Relaxed structures: amorphous SiO2/HfO2 with an oxide layer of 75% Ba and 25% Ac

Each slab has the added oxide between SiO2 below and HfO2 above. Learned potentials melted, quenched and relaxed it. DFT then relaxed only its middle, for up to 12 steps.

A slab (Ac2Ba6Hf24O105Si24), relaxed in r2SCAN:
161
Lattice="10.5 0 0 0 10.5 0 0 0 30" pbc="T T F"
O 7.487 4.775 5.324
O 4.785 4.361 5.433
O 6.222 2.207 5.596
O 2.153 3.563 5.793
O 9.976 4.324 5.757
O 9.567 6.902 5.789
Si 6.265 3.812 5.882
O 1.538 8.068 6.009
O 0.274 1.742 6.083
Si 8.825 5.439 6.087
O 8.296 1.01 6.25
O 9.984 9.557 6.178
O 6.051 10.086 6.156
Si 0.625 3.317 6.327
Si 3.409 4.463 6.316
O 2.889 5.972 6.338
O 4.306 8.141 6.413
Si 10.488 8.053 6.527
Si 6.728 1.001 6.58
Si 9.77 0.587 6.671
Si 2.859 7.511 6.778
Si 5.507 8.925 7.159
O 6.395 3.799 7.503
O 8.242 5.737 7.573
O 6.797 7.999 7.597
O 0.604 3.731 7.882
O 3.838 4.085 7.85
O 6.477 1.127 8.208
O 0.049 7.833 8.179
O 9.853 0.628 8.277
Si 7.15 6.618 8.39
O 2.609 7.785 8.361
Si 5.287 4.387 8.512
O 4.895 9.647 8.478
O 5.663 5.964 8.578
Si 1.292 8.177 9.16
Si 5.629 0.332 9.319
Si 0.268 3.278 9.424
O 1.42 9.778 9.408
Si 0.323 0.438 9.539
O 1.056 1.879 9.782
O 4.395 1.16 9.946
O 9.23 2.864 9.944
O 7.546 7.08 9.895
O 5.452 3.726 9.966
O 0.595 4.582 10.335
O 6.837 10.438 10.371
O 1.171 7.282 10.473
O 9.767 10.406 10.618
Si 8.246 10.317 11.171
Si 3.867 1.661 11.411
Si 8.731 2.768 11.51
O 3.119 3.131 11.527
Si 5.829 3.515 11.525
O 9.12 6.112 11.54
Si 7.888 7.213 11.489
O 7.404 3.628 11.69
Si 10.322 5.071 11.689
O 3.108 5.934 11.786
O 8.284 8.82 11.784
Si 1.848 6.944 11.911
O 3.017 0.437 12.004
O 8.403 1.245 12.084
O 5.332 2.047 12.105
O 9.833 3.639 12.37
Si 3.47 4.474 12.5
O 5.119 4.598 12.465
O 1.977 8.394 12.576
O 0.787 5.93 12.682
O 6.977 6.847 12.728
Si 2.943 9.659 13.081
O 4.349 9.007 13.32
O 3.004 4.27 13.979
O 2.197 10.294 14.344
Ba 10.37 0.445 14.499
Ba 9.054 6.235 14.699
Ac 5.516 7.486 14.671
Ba 5.989 2.3 15.409
O 8.032 3.895 15.37
O 5.983 9.778 15.448
O 9.724 8.811 15.547
Ba 2.439 4.159 16.4
O 0.011 4.883 16.406
O 3.868 6.889 16.446
Ba 3.596 10.008 16.448
O 7.24 7.051 16.58
O 0.068 1.929 16.741
Ac 7.86 9.555 16.789
Hf 9.149 3.525 16.909
O 3.864 2.054 17.041
O 7.748 1.796 17.124
Ba 0.449 7.131 17.741
O 8.421 5.06 18.348
O 2.471 8.482 18.311
Hf 3.975 7.15 18.397
O 5.697 8.322 18.376
O 2.25 0.446 18.636
Hf 7.228 6.843 18.64
O 8.857 8.045 18.591
Hf 0.407 1.355 18.699
O 9.132 0.183 18.76
O 5.645 0.433 18.759
O 5.778 2.908 18.762
O 2.61 5.663 18.859
Hf 3.976 1.814 18.999
O 1.751 2.917 18.994
O 5.425 5.756 19.012
Hf 7.412 1.64 19.122
O 9.472 2.804 19.074
Hf 2.199 9.482 20.137
Hf 5.823 4.242 20.227
Hf 2.089 4.379 20.181
Hf 8.998 4.416 20.214
O 0.464 8.454 20.23
Hf 9.121 9.292 20.25
Hf 5.628 9.447 20.207
O 3.924 3.5 20.413
O 3.929 8.266 20.388
O 7.27 8.286 20.423
O 7.472 3.087 20.601
O 0.314 5.292 20.598
O 7.4 0.331 20.711
O 0.469 0.535 20.656
O 3.887 0.451 20.68
O 7.435 5.671 20.665
O 2.149 4.515 22.337
O 5.652 4.511 22.335
O 9.146 4.513 22.334
O 2.154 9.764 22.341
O 5.647 9.763 22.335
O 9.148 9.762 22.338
O 2.149 1.792 22.533
O 5.647 1.791 22.534
O 9.149 1.789 22.531
O 2.15 7.043 22.532
O 5.65 7.04 22.529
O 9.15 7.041 22.532
Hf 0.399 0.679 22.822
Hf 3.898 0.677 22.823
Hf 7.397 0.678 22.82
Hf 0.399 5.93 22.819
Hf 3.899 5.928 22.818
Hf 7.398 5.928 22.818
Hf 2.149 3.265 23.922
Hf 5.649 3.265 23.922
Hf 9.148 3.266 23.919
Hf 2.151 8.514 23.924
Hf 5.65 8.515 23.92
Hf 9.149 8.515 23.923
O 0.398 2.12 24.346
O 3.897 2.119 24.348
O 7.399 2.12 24.344
O 0.396 4.562 24.293
O 3.9 4.56 24.293
O 7.399 4.562 24.296
O 0.4 7.369 24.346
O 3.901 7.367 24.344
O 7.4 7.369 24.344
O 0.398 9.81 24.297
O 3.902 9.81 24.299
O 7.396 9.811 24.294

A slab (Ac2Ba6Hf24O105Si24), relaxed in r2SCAN:
161
Lattice="10.5 0 0 0 10.5 0 0 0 30" pbc="T T F"
O 8.751 1.072 5.335
O 0.899 1.515 5.452
O 9.747 3.645 5.543
O 7.981 8.925 5.613
O 6.188 0.344 5.813
O 9.071 6.394 5.819
O 3.649 1.097 5.867
Si 9.928 2.061 5.923
Si 7.746 10.481 6.052
O 7.373 4.471 6.191
Si 8.949 4.845 6.324
Si 2.13 1.106 6.45
Si 8.864 7.868 6.494
O 10.311 8.581 6.573
Si 5.07 1.144 6.665
O 5.533 2.681 6.831
O 1.906 10.106 7.027
Si 6.373 3.944 7.342
O 9.815 1.931 7.552
O 2.064 2.247 7.584
O 8.029 0.079 7.658
O 5.334 5.141 7.683
Si 0.784 9.171 7.71
O 9.45 4.824 7.881
O 8.181 7.773 7.979
O 4.922 0.519 8.165
O 1.421 7.861 8.396
Si 9.256 0.728 8.491
O 7.304 3.575 8.636
O 10.433 10.126 8.722
O 3.167 4.187 8.832
Si 2.384 2.801 9.047
Si 4.35 5.271 8.951
O 3.718 6.763 9.031
Si 8.475 4.553 9.174
Si 8.078 7.463 9.544
Si 4.792 1.208 9.633
Si 2.521 7.665 9.614
O 7.732 5.897 9.687
O 3.245 1.629 9.765
O 8.624 0.964 9.917
O 1.058 2.883 10.027
O 6.933 8.45 10.135
O 5.6 2.454 10.261
O 9.491 7.719 10.3
O 3.138 9.033 10.315
O 9.248 3.939 10.425
O 5.002 4.942 10.418
O 5.306 10.468 10.491
O 1.821 6.854 10.819
Si 10.44 3.156 11.177
Si 6.329 9.479 11.201
Si 8.978 0.469 11.405
Si 5.232 3.626 11.382
O 9.908 9.73 11.85
O 9.712 1.823 11.919
Si 9.521 8.1 11.891
Si 3.623 9.413 11.859
O 7.467 10.457 11.936
O 3.807 3.1 12.116
O 5.182 8.836 12.203
O 3.509 0.432 12.416
O 0.448 4.041 12.432
Si 1.823 7.142 12.42
O 6.317 3.856 12.519
O 8.143 7.74 12.572
O 0.236 7.436 12.749
O 2.568 8.581 12.772
Si 3.325 1.881 13.141
O 2.514 6.075 13.29
O 1.71 2.061 13.432
Si 0.684 3.311 13.934
Ba 7.369 1.827 14.021
Ba 8.11 5.383 14.023
O 4.101 2.179 14.525
O 9.708 2.96 14.483
Ba 6.788 8.612 14.66
Ac 3.769 4.722 14.791
Ba 0.187 9.254 14.97
O 1.39 4.136 15.118
O 5.645 0.146 15.277
O 8.558 0.074 15.462
O 8.839 7.449 15.513
O 5.631 6.165 15.636
O 6.541 3.301 15.967
Hf 5.184 1.621 16.528
O 1.725 8.55 16.692
O 8.142 5.274 16.814
Ba 4.244 8.518 16.828
Ba 10.004 3.606 17.093
Hf 6.153 4.905 17.191
O 4.334 3.467 17.288
Hf 8.371 0.013 17.419
Hf 8.605 7.17 17.436
O 3.875 0.688 17.626
O 7.142 8.787 17.638
O 9.721 8.934 17.642
O 6.751 1.259 17.854
O 9.776 1.289 18.1
O 4.262 5.781 18.283
O 10.416 6.473 18.403
Hf 0.993 8.313 18.51
O 6.872 6.557 18.628
O 6.39 3.876 19.019
O 3.049 8.328 18.971
Hf 4.115 3.859 19.318
Hf 6.819 8.647 19.728
O 0.797 9.919 19.663
O 8.15 10.289 19.702
O 2.165 4.814 19.772
Ac 3.189 0.219 19.893
Hf 6.701 1.417 19.906
O 5.597 10.225 19.947
Hf 3.485 6.612 20
Hf 10.141 1.005 20.067
O 8.938 4.838 20.064
Hf 0.278 5.564 20.221
Hf 7.022 5.427 20.279
O 4.833 2.264 20.443
O 1.266 2.091 20.457
O 1.383 7.259 20.512
O 8.46 2.206 20.588
O 4.888 5.07 20.648
O 8.224 7.483 20.586
O 5.141 7.677 20.579
O 3.213 1.022 22.195
O 6.717 1.021 22.196
O 10.212 1.027 22.197
O 3.211 6.27 22.2
O 6.713 6.272 22.198
O 10.22 6.278 22.202
O 3.214 3.548 22.392
O 6.716 3.548 22.391
O 10.215 3.555 22.388
O 3.214 8.797 22.394
O 6.716 8.798 22.392
O 10.216 8.803 22.391
Hf 1.462 2.437 22.678
Hf 4.964 2.435 22.679
Hf 8.466 2.436 22.681
Hf 1.464 7.685 22.686
Hf 4.964 7.684 22.683
Hf 8.467 7.686 22.682
Hf 3.214 5.02 23.783
Hf 6.715 5.019 23.781
Hf 10.216 5.021 23.783
Hf 3.216 10.271 23.78
Hf 6.717 10.271 23.781
Hf 10.216 10.273 23.781
O 1.463 1.066 24.15
O 4.964 1.063 24.152
O 8.463 1.064 24.156
O 1.463 3.871 24.207
O 4.965 3.871 24.205
O 8.467 3.872 24.209
O 1.465 6.314 24.162
O 4.963 6.312 24.155
O 8.462 6.313 24.153
O 1.465 9.125 24.21
O 4.965 9.122 24.206
O 8.466 9.122 24.209

A slab (Ac2Ba6Hf24O105Si24), relaxed in r2SCAN:
161
Lattice="10.5 0 0 0 10.5 0 0 0 30" pbc="T T F"
O 8.5 3.417 5.186
O 6.526 1.433 5.704
Si 7.221 2.867 6.105
O 3.839 0.305 6.274
O 5.876 3.805 6.318
Si 9.366 3.855 6.575
Si 5.399 0.698 6.67
O 9.153 5.465 6.727
O 0.466 3.497 6.795
O 6.089 9.77 6.938
O 1.533 9.385 7.125
Si 2.679 0.043 7.421
O 3.312 3.668 7.418
O 8.234 2.994 7.457
O 7.688 7.738 7.516
Si 4.943 3.433 7.629
O 1.906 1.447 7.653
Si 1.785 3.06 7.72
Si 8.811 6.591 7.848
O 5.182 1.82 7.86
O 10.291 7.312 8.04
Si 6.584 8.789 8.105
Si 1.046 8.331 8.304
O 2.461 7.602 8.747
O 5.242 8.067 8.728
O 5.672 4.279 8.808
O 3.459 9.999 8.767
O 8.081 5.749 9.046
O 1.367 3.552 9.216
O 7.314 9.8 9.154
Si 3.756 8.474 9.299
O 0.505 9.265 9.518
Si 6.841 4.926 9.768
Si 7.274 10.416 10.632
O 6.243 1.173 10.668
O 0.551 1.798 10.688
O 7.282 3.646 10.702
Si 0.914 3.393 10.751
O 6.11 5.976 10.77
O 4.013 8.662 10.873
O 8.673 0.557 11.107
Si 0.247 8.678 11.125
O 4.713 3.074 11.21
O 9.323 8.075 11.326
Si 6.257 2.606 11.444
O 2.271 3.826 11.447
Ba 3.044 0.766 11.503
O 6.638 9.294 11.601
Si 10.117 0.906 11.691
O 10.229 3.99 11.715
O 1.48 7.853 11.827
O 0.522 10.124 11.911
Si 5.124 8.865 12.072
Si 3.654 3.765 12.28
Si 5.684 5.957 12.346
O 4.183 5.278 12.5
O 5.434 7.501 12.831
O 6.493 2.389 13.023
O 4.572 10.031 12.984
O 10.116 1.736 13.071
Si 9.959 3.349 13.223
O 6.646 5.394 13.433
O 3.415 2.765 13.466
Si 1.525 7.638 13.505
O 0.921 6.082 13.666
O 8.541 3.681 13.845
Ba 8.662 7.279 13.757
O 2.962 7.646 14.184
O 0.454 8.533 14.3
Si 7.34 2.723 14.422
O 0.532 3.746 14.368
O 7.854 1.303 14.971
Si 0.606 5.275 15.036
Ac 5.994 10.196 15.034
Ba 4.449 5.749 15.241
Ba 2.145 2.032 15.624
O 9.685 5.669 15.642
O 6.559 3.448 15.666
O 4.522 1.283 15.766
O 1.781 5.268 16.148
O 7.528 8.291 16.09
O 4.973 8.525 16.531
Ba 2.074 8.281 16.671
O 3.78 3.779 16.926
Hf 5.325 2.465 17.082
Si 6.335 7.901 17.125
O 1.541 0.229 17.214
O 6.115 6.276 17.311
Ba 9.203 0.191 17.556
O 6.454 0.748 17.614
Ac 8.425 4.973 17.609
Hf 2.212 4.625 18.155
O 1.264 2.838 18.412
O 6.396 3.65 18.543
O 0.186 8.687 18.475
O 0.238 5.31 18.588
O 3.393 6.415 18.636
O 6.68 8.605 18.609
O 4.023 1.382 18.716
O 3.624 9.329 18.925
Hf 2.136 0.363 19.069
O 8.867 2.478 19.149
Hf 5.451 10.364 19.136
Hf 5.256 5.445 19.201
O 3.698 4.049 19.412
O 7.261 5.942 19.561
O 0.171 0.564 19.771
Hf 0.283 2.574 20.206
Hf 7.306 3.027 20.336
O 5.932 1.518 20.381
Hf 3.396 7.892 20.363
Hf 0.017 8.891 20.359
Hf 4.066 2.532 20.533
Hf 0.117 5.749 20.517
O 1.551 7.102 20.541
O 9.223 7.16 20.496
Hf 7.222 7.787 20.498
O 2.235 1.752 20.62
O 5.175 6.891 20.574
O 9.115 4.181 20.938
O 1.491 4.26 20.855
O 5.543 9.371 20.888
O 2.005 9.519 20.87
O 8.635 9.507 20.871
O 5.572 4.119 20.952
O 3.668 8.182 22.546
O 0.169 2.938 22.553
O 3.667 2.931 22.555
O 7.163 2.935 22.558
O 0.167 8.188 22.554
O 7.168 8.186 22.55
O 0.169 0.214 22.741
O 3.669 0.209 22.748
O 7.17 0.214 22.743
O 3.667 5.457 22.742
O 7.169 5.461 22.745
O 0.166 5.465 22.752
Hf 1.915 4.346 23.037
Hf 5.418 4.342 23.036
Hf 8.918 4.348 23.039
Hf 1.918 9.597 23.032
Hf 5.42 9.596 23.032
Hf 8.919 9.597 23.033
Hf 0.17 1.681 24.135
Hf 3.668 1.68 24.139
Hf 7.169 1.679 24.139
Hf 0.169 6.935 24.139
Hf 3.669 6.93 24.13
Hf 7.169 6.933 24.134
O 1.914 2.973 24.511
O 5.414 2.975 24.515
O 8.92 2.973 24.509
O 1.92 8.225 24.505
O 5.417 8.225 24.504
O 8.918 8.227 24.507
O 1.917 0.531 24.561
O 5.421 0.533 24.56
O 8.919 0.532 24.561
O 1.92 5.784 24.562
O 5.418 5.783 24.556
O 8.916 5.785 24.567

A slab (Ac2Ba6Hf24O105Si24), relaxed in r2SCAN:
161
Lattice="10.5 0 0 0 10.5 0 0 0 30" pbc="T T F"
O 1.021 2.878 5.513
O 8.848 3.365 5.493
O 9.662 0.844 5.644
O 8.934 8.699 5.641
O 3.728 3.622 5.679
O 1.872 5.429 5.7
O 8.555 5.945 5.723
O 5.6 1.878 5.981
Si 10.038 2.383 6.033
O 6.349 4.383 5.975
Si 2.183 3.877 6.109
Si 7.954 4.515 6.239
O 3.03 7.819 6.327
Si 5.149 3.364 6.427
Si 9.135 7.288 6.442
Si 8.817 10.15 6.375
O 4.617 9.996 6.496
O 7.244 10.468 6.492
O 0.26 7.228 6.62
Si 1.817 6.752 6.655
Si 5.798 0.552 6.872
Si 4.233 8.568 7.162
O 5.679 7.827 7.357
O 10.024 2.492 7.661
O 2.139 3.711 7.729
O 8.223 7.359 7.801
O 8.171 4.303 7.855
O 9.385 9.998 7.877
O 4.959 3.397 8.055
O 2.187 6.271 8.166
O 5.723 0.973 8.454
Si 6.803 7.678 8.526
Si 9.48 3.697 8.603
O 0.044 4.913 8.705
O 3.749 8.803 8.676
O 1.15 9.013 8.674
Si 1.66 4.864 8.762
O 6.368 6.181 9.158
Si 10.202 9.527 9.158
Si 5.225 2.365 9.256
O 6.834 8.876 9.512
Si 2.503 8.83 9.643
O 10.472 0.548 9.789
O 8.942 2.898 9.892
O 4.008 1.874 10.236
O 5.993 3.501 10.237
O 2.002 4.689 10.328
Si 6.2 5.166 10.371
O 9.808 8.647 10.45
Si 9.871 1.763 10.6
O 2.697 7.564 10.741
O 2.657 10.091 10.661
O 0.596 2.653 11.12
O 4.812 5.66 11.163
O 7.497 5.318 11.319
Si 3.611 0.709 11.353
Si 1.061 4.135 11.566
Si 3.976 6.987 11.728
O 8.939 1.137 11.781
Ba 7.198 9.166 11.785
O 10.224 5.099 11.877
O 4.914 0.396 12.21
O 4.91 8.113 12.31
O 2.595 1.41 12.462
Si 8.628 5.456 12.481
Ac 0.449 8.011 12.548
Ba 4.457 3.379 12.91
O 1.913 4.018 12.883
O 8.831 7.015 12.877
O 3.126 6.372 12.985
Si 9.223 0.828 13.34
O 9.407 9.752 13.649
O 8.298 4.523 13.724
Si 1.758 1.028 13.819
O 0.164 1.529 13.776
O 1.746 9.914 13.959
O 7.924 1.34 14.139
Ba 4.316 9.616 14.521
Ba 0.129 4.208 14.649
Si 3.074 6.146 14.621
O 1.519 6.457 14.963
O 2.458 1.755 15.093
O 3.575 4.626 15.105
O 4.095 7.146 15.402
O 5.192 2.236 15.592
Hf 7.196 1.99 15.9
Ac 9.981 10.175 16.248
O 9.376 2.21 16.256
Hf 3.5 3.04 16.518
O 7.218 0.216 16.827
Ba 6.161 6.146 16.84
O 1.567 3.745 16.91
O 7.084 3.647 16.985
O 1.325 9.163 17.185
Ba 2.224 6.677 17.574
Hf 0.007 2.961 17.72
O 4.066 4.479 17.947
O 0.566 1.063 18.145
O 3.417 1.403 18.17
O 9.063 8.866 18.242
O 9.336 4.576 18.291
O 3.59 8.764 18.379
Hf 2.17 10.229 18.598
O 6.329 8.277 18.738
Hf 7.386 10.013 18.739
O 8.499 1.576 18.81
Hf 7.457 3.584 18.957
O 6.435 5.282 19.263
O 0.642 6.693 19.635
O 5.791 2.832 19.701
O 0.434 3.092 19.787
Hf 4.618 4.757 19.897
Hf 4.742 8.574 19.924
O 5.798 10.499 19.874
Hf 4.384 1.499 20.026
Hf 9.905 8.273 19.997
Hf 10.019 1.198 20.073
Hf 10.067 5.03 20.133
O 0.689 9.943 20.053
O 3.907 6.651 20.262
O 8.758 6.65 20.546
O 8.609 10.084 20.51
O 3.319 10.219 20.493
O 3.385 3.209 20.574
O 8.575 3.461 20.621
O 4.593 1.441 22.181
O 9.84 1.438 22.161
O 4.591 4.939 22.18
O 9.84 4.933 22.165
O 4.593 8.435 22.179
O 9.841 8.438 22.163
O 2.065 1.437 22.368
O 7.311 1.434 22.364
O 2.066 4.933 22.37
O 7.311 4.936 22.358
O 2.067 8.438 22.369
O 7.312 8.434 22.355
Hf 8.429 3.185 22.643
Hf 8.431 6.685 22.643
Hf 8.429 10.184 22.642
Hf 3.183 3.185 22.666
Hf 3.183 6.686 22.663
Hf 3.181 10.188 22.662
Hf 0.588 1.434 23.751
Hf 5.848 1.433 23.762
Hf 0.592 4.932 23.753
Hf 5.848 4.934 23.759
Hf 0.592 8.436 23.75
Hf 5.849 8.432 23.758
O 4.553 3.189 24.139
O 9.798 3.184 24.118
O 4.552 6.686 24.139
O 9.799 6.686 24.117
O 4.552 10.188 24.134
O 9.796 10.19 24.116
O 1.74 3.182 24.187
O 6.996 3.186 24.176
O 1.738 6.685 24.18
O 6.997 6.685 24.174
O 1.737 10.185 24.183
O 6.995 10.179 24.176

A slab (Ac2Ba6Hf24O105Si24), relaxed in r2SCAN:
161
Lattice="10.5 0 0 0 10.5 0 0 0 30" pbc="T T F"
O 0.013 8.662 5.248
O 0.058 4.29 5.256
O 8.322 10.027 5.326
O 9.067 2.102 5.364
O 1.52 6.485 5.498
O 8.272 7.332 5.521
O 6.614 1.457 5.645
O 2.605 4.09 5.621
O 2.578 8.879 5.587
O 8.034 4.657 5.718
Si 9.26 3.594 5.925
Si 9.034 8.709 5.897
Si 8.101 0.973 6
Si 1.323 4.971 5.995
Si 1.286 8.006 5.976
O 4.821 10.1 6.011
O 4.25 2.17 6.105
O 4.728 7.453 6.142
O 4.949 4.838 6.443
Si 3.943 8.838 6.438
Si 5.319 1.043 6.501
Si 3.852 3.66 6.533
Si 8.076 6.075 6.525
Si 5.199 6.271 7.148
O 6.773 6.34 7.409
O 9.481 3.463 7.542
O 9.126 8.83 7.522
O 8.233 0.871 7.623
O 1.112 4.947 7.623
O 9.29 6.03 7.606
O 1.049 8.034 7.588
O 3.565 8.89 8.017
O 5.707 0.946 8.091
O 3.523 3.583 8.093
Si 10.117 4.784 8.246
Si 10.39 8.672 8.524
O 0.264 10.273 8.484
O 4.507 6.543 8.595
Si 7.152 0.854 8.842
O 1.491 1.993 8.87
Si 3.48 7.666 9.228
Si 2.748 2.991 9.395
Si 0.605 0.848 9.602
O 7.395 2.247 9.706
O 2.148 6.854 9.729
O 9.879 4.915 9.78
O 7.478 10.157 9.881
O 10.21 8.177 10.011
O 2.16 4.297 10.2
O 9.881 1.659 10.309
Ba 6.983 7.165 10.281
O 3.598 2.191 10.435
O 4.161 8.136 10.632
O 1.158 10.371 10.817
Si 8.508 2.262 10.925
Si 1.981 5.725 10.956
Ba 4.679 0.183 11.307
Si 9.603 5.079 11.388
Si 0.305 9.016 11.388
Si 7.892 10.125 11.59
O 8.89 3.625 11.676
O 8.664 6.242 11.83
O 0.656 5.313 11.885
O 9.385 9.643 11.898
O 7.839 1.216 11.991
O 6.778 9.131 12.045
O 3.094 6.084 12.061
O 5.627 6.611 12.246
Si 4.211 7.311 12.238
O 1.064 8.069 12.335
Ba 1.63 2.359 12.661
O 3.098 0.491 12.96
O 3.862 8.341 13.4
Ba 7.585 7.446 14.071
O 10.172 2.256 14.169
O 7.57 10.293 14.533
Hf 3.211 10.083 14.663
Ba 1.357 6.674 14.756
O 7.139 3.144 14.94
Hf 8.489 1.555 15.099
O 2.48 1.5 15.316
O 1.736 9.101 15.445
O 5.034 10.286 15.505
O 9.833 7.764 15.804
Si 6.641 10.002 15.907
Hf 0.772 2.377 16.045
O 7.985 5.592 15.963
O 1.226 4.314 16.118
O 10.018 0.67 16.164
Si 7.738 4.02 16.243
Ac 4.845 2.438 16.403
O 6.941 8.5 16.402
O 9.061 3.07 16.545
O 7.072 0.867 16.711
Hf 0.106 9.394 16.762
O 6.638 3.825 17.411
Hf 8.622 7.027 17.427
O 1.396 2.361 17.939
O 3.573 3.959 17.877
O 10.133 5.887 18.133
O 2.296 6.407 18.083
Hf 1.393 4.602 18.194
O 9.207 8.819 18.168
O 1.309 9.452 18.261
O 4.789 1.464 18.511
O 9.586 0.793 19.093
O 4.041 8.769 19.072
O 7.839 6.612 19.184
Ac 7.564 2.256 19.307
Hf 2.151 7.913 19.298
O 10.305 3.755 19.48
Hf 3.864 2.995 19.593
Ba 5.239 6.268 19.591
Hf 0.647 1.794 19.741
Hf 4.523 10.423 19.974
Hf 9.772 9.429 20.124
Hf 9.394 5.612 20.19
O 0.225 7.655 20.226
O 2.895 1.306 20.301
O 2.248 4.021 20.262
O 6.42 0.367 20.393
O 5.471 3.662 20.369
O 7.961 4.303 20.731
O 0.845 10.427 20.697
O 2.81 7.04 20.932
O 8.664 1.593 21.579
O 0.732 2.187 21.784
O 0.378 5.354 21.835
O 3.738 9.879 21.755
O 8.695 6.464 21.969
O 8.867 9.295 22.024
O 5.278 5.678 22.085
O 6.182 9.052 22.166
Hf 1.786 3.847 22.331
Hf 7.212 0.398 22.433
Hf 2.071 0.502 22.366
Hf 6.77 4.16 22.351
O 6.075 2.238 22.506
Hf 1.677 7.109 22.588
O 1.22 9.078 22.702
O 3.098 2.398 22.858
Hf 7.349 7.581 23.113
Hf 9.769 2.083 23.276
O 2.714 5.304 23.337
O 8.403 3.578 23.398
Hf 9.558 5.391 23.493
Hf 4.557 9.218 23.569
Hf 9.942 9.361 23.735
O 7.28 5.654 23.8
O 3.261 7.631 23.795
O 8.592 0.539 23.942
O 0.59 0.633 23.887
Hf 4.684 1.988 23.939
O 0.365 3.771 23.919
Hf 4.568 5.891 23.9
O 0.141 7.051 23.979
O 3.362 0.28 24.099
O 5.876 0.299 24.059
O 5.646 7.604 24.333
O 5.015 3.938 24.414
O 8.408 8.339 24.506

A slab (Ac2Ba6Hf24O105Si24), relaxed in r2SCAN:
161
Lattice="10.5 0 0 0 10.5 0 0 0 30" pbc="T T F"
O 4.976 3.59 5.399
O 7.311 4.863 5.451
O 5.118 6.359 5.46
O 6.064 8.851 5.512
O 5.819 0.955 5.601
O 8.28 0.032 5.732
O 8.697 2.614 5.705
O 0.345 1.408 5.778
O 3.318 1.573 5.878
Si 5.746 4.946 5.916
O 3.46 8.271 6.115
Si 6.719 10.214 6.136
Si 4.845 2.131 6.151
O 9.864 5.05 6.209
Si 5.002 7.804 6.189
Si 9.296 1.217 6.282
Si 8.514 4.124 6.263
Si 1.825 1.175 6.456
O 1.703 10.051 6.461
O 1.164 7.209 6.667
Si 2.095 8.552 6.941
Si 0.31 5.913 7.24
O 5.679 4.941 7.548
O 1.847 2.175 7.744
O 5.481 2.404 7.661
O 7.958 3.794 7.76
O 5.318 7.782 7.789
O 6.62 9.999 7.774
O 9.252 0.925 7.911
O 1.253 4.799 7.973
Si 6.4 3.652 8.232
O 9.771 6.56 8.266
O 2.117 8.838 8.54
Si 1.799 3.466 8.722
Si 5.643 9.071 8.723
O 8.858 8.914 8.94
O 4.357 10.012 9.041
O 3.317 3.851 9.175
Si 9.288 10.462 9.207
O 0.373 0.099 9.505
Si 9.436 7.466 9.577
Si 2.951 9.541 9.718
O 5.871 3.792 9.78
O 4.517 6.192 9.828
O 1.083 2.768 10.012
Si 4.428 4.609 10.089
O 5.886 8.404 10.211
O 8.308 6.676 10.409
O 2.548 0.461 10.48
O 8.554 0.632 10.495
Si 1.066 1.192 10.459
O 0.252 7.653 10.511
Si 4.662 7.466 10.849
O 3.353 8.451 10.813
Ba 5.011 1.518 11.295
O 4.051 4.354 11.648
O 2.03 6.012 11.785
O 0.331 1.149 11.874
Si 9.171 0.935 12.04
O 7.594 4.681 12
Si 8.348 6.138 11.981
Si 0.716 7.022 12.005
O 9.962 5.961 12.329
O 4.574 6.828 12.327
O 8.649 2.396 12.428
Si 3.418 5.628 12.592
O 7.616 7.157 12.931
O 6.047 0.102 12.985
O 8.987 10.249 13.032
Si 7.697 3.508 13.136
O 0.998 8.1 13.101
O 6.286 2.711 13.397
O 3.191 5.276 14.102
Si 5.827 1.24 14.159
O 4.242 1.39 14.371
Ac 7.464 8.963 14.377
Ba 1.179 10.395 14.357
O 8.276 4.168 14.47
Ba 0.609 4.538 14.765
O 0.099 2.168 15.107
O 6.808 0.818 15.364
O 9.553 9.577 15.639
O 9.327 6.444 15.828
Hf 7.767 5.273 16.185
O 6.289 6.542 16.313
Ac 8.992 1.47 16.544
Ba 3.592 6.243 16.559
Ba 3.549 1.884 16.765
O 7.393 3.396 16.902
Hf 9.858 8.107 16.853
O 1.565 0.256 17.092
O 2.167 4.116 17.11
O 1.288 7.455 17.108
O 8.005 8.322 17.64
O 7.971 5.438 18.239
Hf 6.619 7.13 18.452
O 5.337 2.364 18.622
O 5.242 8.642 18.564
O 5.41 5.366 18.704
O 10.41 9.063 18.673
O 0.5 2.267 18.774
O 0.034 5.633 18.765
Hf 6.917 3.589 18.858
Hf 1.455 4.144 18.93
Hf 1.29 0.143 18.987
O 8.184 1.792 19.041
Hf 1.176 7.402 19.162
O 2.653 6.018 19.285
O 3.17 0.725 19.494
O 2.38 8.896 19.735
O 3.052 3.615 20.062
O 7.703 7.102 20.179
Hf 4.298 9.182 20.204
Ba 8.236 9.607 20.201
Hf 4.392 2.063 20.316
Hf 9.623 2.333 20.338
Hf 4.26 5.402 20.338
Hf 9.147 5.724 20.301
O 8.21 3.926 20.419
O 0.039 0.521 20.728
O 5.452 0.284 20.82
O 5.518 3.808 20.839
O 0.249 3.969 20.81
O 0.069 7.196 20.836
O 4.976 7.313 20.797
O 4.155 2.099 22.47
O 9.406 2.095 22.469
O 4.157 5.592 22.465
O 9.404 5.597 22.465
O 4.154 9.109 22.462
O 9.403 9.108 22.461
O 1.43 2.098 22.668
O 6.68 2.094 22.659
O 1.427 5.595 22.662
O 6.678 5.59 22.666
O 1.428 9.099 22.659
O 6.677 9.094 22.662
Hf 0.315 7.347 22.949
Hf 0.312 0.347 22.953
Hf 5.561 0.345 22.951
Hf 0.314 3.844 22.957
Hf 5.562 3.841 22.956
Hf 5.567 7.343 22.952
Hf 2.9 5.595 24.047
Hf 2.899 9.099 24.046
Hf 8.15 9.096 24.047
Hf 2.898 2.096 24.056
Hf 8.145 2.092 24.051
Hf 8.15 5.591 24.05
O 4.188 0.347 24.424
O 9.437 0.344 24.426
O 4.19 3.846 24.428
O 9.437 3.846 24.425
O 4.191 7.348 24.418
O 9.442 7.348 24.418
O 1.746 0.344 24.48
O 6.994 0.345 24.477
O 1.749 3.849 24.483
O 6.997 3.84 24.481
O 1.753 7.347 24.471
O 7.003 7.342 24.477
